Relaxed structures: P-3c1 Mg4Nb2O9(0001) on P63/mmc SrCuAs(0001)

3 cells of Mg4Nb2O9(0001) on 4 of SrCuAs(0001), with [10-10] along [11-20]; the film is strained by −4.7% and −4.7% in the plane and +3.4% along its normal. The learned potential PET-MAD placed the film on the substrate, for up to three pairs of terminations. DFT then relaxed up to 6 Å on each side of the interface, with the rest of the substrate held and the rest of the film rigid, and the same atoms of each slab alone.

The interface (24 As, 24 Cu, 36 Mg, 18 Nb, 81 O and 24 Sr atoms), relaxed in r2SCAN+rVV10:
207
Lattice="-8.484 0 0 4.242 -7.3473 0 0 0 60.48" pbc="T T F"
Sr -4.182 -7.31 7.035
Sr -6.303 -3.636 7.035
As 2.095 -6.137 8.712
Cu -0.058 -4.932 8.726
As -0.026 -2.463 8.712
Cu -2.179 -1.258 8.726
As -2.114 -6.118 8.851
Cu -4.187 -4.866 8.864
As -4.235 -2.444 8.851
Cu -6.308 -1.192 8.864
Sr 0.011 -7.341 10.895
Sr -2.11 -3.667 10.895
Sr 2.11 -3.68 10.931
Sr -0.01 -0.006 10.931
Cu -2.121 -6.123 13.025
Cu 2.121 -6.123 13.025
As -4.242 -4.898 13.025
As 0 -4.898 13.025
Cu -4.242 -2.449 13.025
Cu 0 -2.449 13.025
As -6.363 -1.225 13.025
As -2.121 -1.225 13.025
Sr -2.121 -3.674 15.153
Sr 2.121 -3.674 15.153
Sr -4.242 0 15.153
Sr 0 0 15.153
As -2.121 -6.123 17.282
As 2.121 -6.123 17.282
Cu -4.242 -4.898 17.282
Cu 0 -4.898 17.282
As -4.242 -2.449 17.282
As 0 -2.449 17.282
Cu -6.363 -1.225 17.282
Cu -2.121 -1.225 17.282
Sr -2.121 -3.674 19.41
Sr 2.121 -3.674 19.41
Sr -4.242 0 19.41
Sr 0 0 19.41
Cu -2.121 -6.123 21.538
Cu 2.121 -6.123 21.538
As -4.242 -4.898 21.538
As 0 -4.898 21.538
Cu -4.242 -2.449 21.538
Cu 0 -2.449 21.538
As -6.363 -1.225 21.538
As -2.121 -1.225 21.538
Sr -2.121 -3.674 23.666
Sr 2.121 -3.674 23.666
Sr -4.242 0 23.666
Sr 0 0 23.666
As -2.121 -6.123 25.794
As 2.121 -6.123 25.794
Cu -4.242 -4.898 25.794
Cu 0 -4.898 25.794
As -4.242 -2.449 25.794
As 0 -2.449 25.794
Cu -6.363 -1.225 25.794
Cu -2.121 -1.225 25.794
Sr 0.002 -7.332 27.897
Sr -2.109 -3.679 27.908
Sr 2.09 -3.67 27.949
Sr -8.467 -0.011 27.91
Cu -4.339 -2.471 29.918
As -2.079 -1.22 29.889
As -4.26 -4.959 30.008
As -6.371 -1.189 29.983
Cu -2.136 -6.141 30.085
Cu 2.159 -6.115 30.064
As 0.022 -4.828 30.225
Cu 0.044 -2.37 30.163
Sr -2.418 -3.543 31.878
Sr -4.068 -0.11 31.864
Mg -3.966 -6.533 32.405
Mg 0.584 -4.032 32.759
O -2.506 -5.55 33.538
O 3.115 -5.726 33.627
O -8.017 -0.733 33.648
O 0.354 -5.73 33.772
O -0.986 -3.219 33.812
O -6.61 -3.138 33.845
O -2.448 -0.737 33.784
O -3.78 -3.232 33.865
O -5.343 -0.707 33.868
Nb -0.908 -1.484 34.546
Nb -1.223 -6.341 34.592
Nb -5.258 -4.162 34.555
Mg -3.883 -1.55 34.808
Mg 1.74 -6.46 35.122
Mg -6.668 -1.587 35.14
Mg -2.426 -3.929 35.222
O 0.23 -7.262 36.124
O -2.317 -7.178 36.139
O -1.046 -4.989 36.138
O -3.987 -4.731 36.143
O 1.973 -4.744 36.129
O -5.191 -2.482 36.126
O 0.221 -2.263 36.133
O -2.388 -2.215 36.121
O -1.039 -0.083 36.114
Mg -3.874 -6.448 37.039
Mg 0.395 -3.996 37.025
Mg -3.858 -1.541 37.262
Nb -1.034 -6.445 37.642
Nb -5.271 -4 37.628
Nb -1.021 -1.54 37.629
O -5.167 -5.659 38.522
O -2.523 -5.704 38.524
O 0.358 -5.521 38.524
O 1.719 -3.255 38.524
O -0.925 -3.21 38.522
O -3.884 -3.072 38.524
O -5.167 -0.76 38.522
O -2.523 -0.806 38.524
O 0.358 -0.623 38.524
Mg 1.798 -6.444 39.555
Mg -2.444 -3.994 39.555
Mg -6.686 -1.545 39.555
Mg -3.858 -6.443 39.93
Mg 0.384 -3.994 39.93
Mg -3.858 -1.545 39.93
O 0.463 -7.184 40.961
O 3.107 -7.228 40.961
O 1.825 -4.917 40.963
O -1.134 -4.779 40.961
O -3.779 -4.735 40.961
O -2.417 -2.468 40.963
O -5.376 -2.33 40.961
O 0.463 -2.286 40.961
O -6.659 -0.019 40.963
Nb -1.029 -6.443 41.824
Nb -5.271 -3.993 41.824
Nb -1.029 -1.544 41.824
Mg 1.8 -6.443 42.453
Mg -2.442 -3.994 42.453
Mg -6.684 -1.544 42.453
O -2.289 -5.719 43.342
O 0.227 -5.714 43.343
O -5.269 -5.446 43.344
O -6.53 -3.27 43.342
O -4.014 -3.265 43.343
O -1.026 -2.997 43.344
O -2.289 -0.821 43.342
O 0.227 -0.816 43.343
O -5.268 -0.548 43.344
Mg -3.857 -6.442 44.24
Mg 0.385 -3.993 44.24
Mg -3.857 -1.544 44.24
Nb -1.028 -6.444 44.861
Nb -5.27 -3.994 44.861
Nb -1.028 -1.545 44.861
O -2.522 -7.185 45.725
O 3.318 -7.23 45.726
O -3.885 -4.917 45.728
O -0.924 -4.781 45.726
O 1.72 -4.736 45.725
O 0.357 -2.468 45.728
O -5.166 -2.332 45.726
O -2.522 -2.286 45.725
O -3.885 -0.019 45.728
Mg 1.799 -6.444 46.758
Mg -2.443 -3.994 46.758
Mg -6.685 -1.545 46.758
Mg -3.857 -6.444 47.134
Mg 0.385 -3.995 47.134
Mg -3.857 -1.546 47.134
O 0.462 -5.705 48.164
O 3.107 -5.657 48.165
O -2.417 -5.521 48.165
O -3.78 -3.256 48.164
O -1.135 -3.208 48.165
O -6.659 -3.072 48.165
O -5.377 -0.759 48.165
O 0.462 -0.807 48.164
O -2.417 -0.623 48.165
Nb -1.03 -6.444 49.033
Nb -5.272 -3.995 49.033
Nb -1.03 -1.546 49.033
Mg 1.799 -6.445 49.636
Mg -2.443 -3.996 49.636
Mg -6.685 -1.547 49.636
O -2.301 -7.173 50.549
O 0.236 -7.182 50.549
O -4.006 -4.733 50.549
O 1.941 -4.724 50.549
O -2.301 -2.275 50.549
O 0.236 -2.283 50.549
O -1.024 -4.982 50.55
O -5.266 -2.533 50.55
O -1.024 -0.084 50.55
Mg -3.856 -6.445 51.53
Mg 0.386 -3.996 51.53
Mg -3.856 -1.547 51.53
Nb -1.028 -6.444 52.049
Nb -5.27 -3.995 52.049
Nb -1.028 -1.546 52.049
O -5.126 -5.617 52.949
O -0.884 -3.167 52.949
O -5.126 -0.718 52.949
O -2.502 -5.766 52.96
O 0.301 -5.512 52.956
O 1.74 -3.317 52.96
O -3.941 -3.063 52.956
O -2.502 -0.868 52.96
O 0.301 -0.614 52.956
Mg 1.801 -6.447 53.472
Mg -2.441 -3.998 53.472
Mg -6.683 -1.549 53.472

The strained slab of P-3c1 Mg4Nb2O9(0001) alone (36 Mg, 18 Nb and 81 O atoms), relaxed in r2SCAN+rVV10:
135
Lattice="-8.484 0 0 4.242 -7.3473 0 0 0 33.6" pbc="T T F"
Mg -3.862 -6.439 6.567
Mg 0.382 -3.99 6.668
O 3.068 -5.643 7.167
O -2.397 -5.491 7.171
O 0.47 -0.833 7.172
O 0.445 -5.721 7.302
O -1.15 -3.18 7.298
O -6.637 -3.067 7.303
O -3.813 -3.262 7.352
O -5.375 -0.721 7.352
O -2.392 -0.638 7.353
Nb -1.082 -6.408 8.091
Nb -5.278 -4.048 8.091
Nb -0.981 -1.516 8.091
Mg -3.86 -1.54 8.181
Mg 1.795 -6.429 8.675
Mg -2.439 -3.994 8.674
Mg -6.696 -1.545 8.676
O 0.249 -7.266 9.608
O -5.198 -2.466 9.609
O -2.389 -2.236 9.607
O -2.306 -7.164 9.659
O -1.025 -4.991 9.663
O -4.009 -4.73 9.658
O 1.952 -4.707 9.663
O 0.218 -2.271 9.663
O -1.024 -0.074 9.66
Mg -3.86 -6.438 10.565
Mg 0.382 -3.989 10.573
Mg -3.86 -1.54 10.739
Nb -1.044 -6.431 11.147
Nb -5.273 -4.003 11.147
Nb -1.019 -1.532 11.147
O -5.169 -5.652 12.038
O -2.525 -5.698 12.04
O 0.356 -5.515 12.04
O -0.927 -3.203 12.038
O 1.717 -3.249 12.04
O -3.886 -3.066 12.04
O -5.169 -0.754 12.038
O -2.525 -0.8 12.04
O 0.356 -0.617 12.04
Mg 1.796 -6.437 13.071
Mg -2.446 -3.988 13.071
Mg -6.688 -1.539 13.071
Mg -3.86 -6.437 13.446
Mg 0.382 -3.988 13.446
Mg -3.86 -1.539 13.446
O 0.461 -7.178 14.477
O 3.106 -7.222 14.477
O 1.823 -4.911 14.479
O -1.136 -4.773 14.477
O -3.781 -4.729 14.477
O -2.419 -2.462 14.479
O -5.378 -2.324 14.477
O 0.461 -2.28 14.477
O -6.661 -0.012 14.479
Nb -1.031 -6.436 15.34
Nb -5.273 -3.987 15.34
Nb -1.031 -1.538 15.34
Mg 1.798 -6.436 15.969
Mg -2.444 -3.987 15.969
Mg -6.686 -1.538 15.969
O -2.29 -5.713 16.858
O 0.226 -5.708 16.859
O -5.27 -5.44 16.86
O -6.532 -3.264 16.858
O -4.016 -3.259 16.859
O -1.028 -2.991 16.86
O -2.29 -0.815 16.858
O 0.226 -0.81 16.859
O -5.27 -0.542 16.86
Mg -3.859 -6.436 17.756
Mg 0.383 -3.987 17.756
Mg -3.859 -1.538 17.756
Nb -1.03 -6.437 18.377
Nb -5.272 -3.988 18.377
Nb -1.03 -1.539 18.377
O -2.524 -7.178 19.241
O 3.316 -7.224 19.242
O -3.887 -4.911 19.244
O -0.926 -4.775 19.242
O 1.718 -4.729 19.241
O 0.355 -2.462 19.244
O -5.168 -2.326 19.242
O -2.524 -2.28 19.241
O -3.887 -0.013 19.244
Mg 1.797 -6.437 20.274
Mg -2.445 -3.988 20.274
Mg -6.687 -1.539 20.274
Mg -3.858 -6.438 20.65
Mg 0.383 -3.989 20.65
Mg -3.858 -1.539 20.65
O 0.46 -5.699 21.68
O 3.105 -5.651 21.681
O -2.418 -5.515 21.681
O -3.782 -3.25 21.68
O -1.137 -3.202 21.681
O -6.66 -3.066 21.681
O -5.379 -0.753 21.681
O 0.46 -0.801 21.68
O -2.418 -0.617 21.681
Nb -1.032 -6.438 22.549
Nb -5.274 -3.989 22.549
Nb -1.032 -1.54 22.549
Mg 1.797 -6.439 23.152
Mg -2.445 -3.99 23.152
Mg -6.687 -1.541 23.152
O -2.303 -7.167 24.065
O 0.234 -7.176 24.065
O -1.026 -4.976 24.066
O -4.007 -4.726 24.065
O 1.939 -4.717 24.065
O -5.268 -2.527 24.066
O -2.303 -2.268 24.065
O 0.234 -2.277 24.065
O -1.026 -0.078 24.066
Mg -3.858 -6.439 25.046
Mg 0.384 -3.99 25.046
Mg -3.858 -1.541 25.046
Nb -1.03 -6.438 25.565
Nb -5.272 -3.989 25.565
Nb -1.03 -1.54 25.565
O -2.504 -5.76 26.476
O -5.128 -5.611 26.465
O 0.299 -5.506 26.472
O 1.738 -3.311 26.476
O -0.886 -3.161 26.465
O -3.942 -3.057 26.472
O -2.504 -0.862 26.476
O -5.128 -0.712 26.465
O 0.299 -0.608 26.472
Mg 1.799 -6.441 26.988
Mg -2.443 -3.992 26.988
Mg -6.685 -1.543 26.988
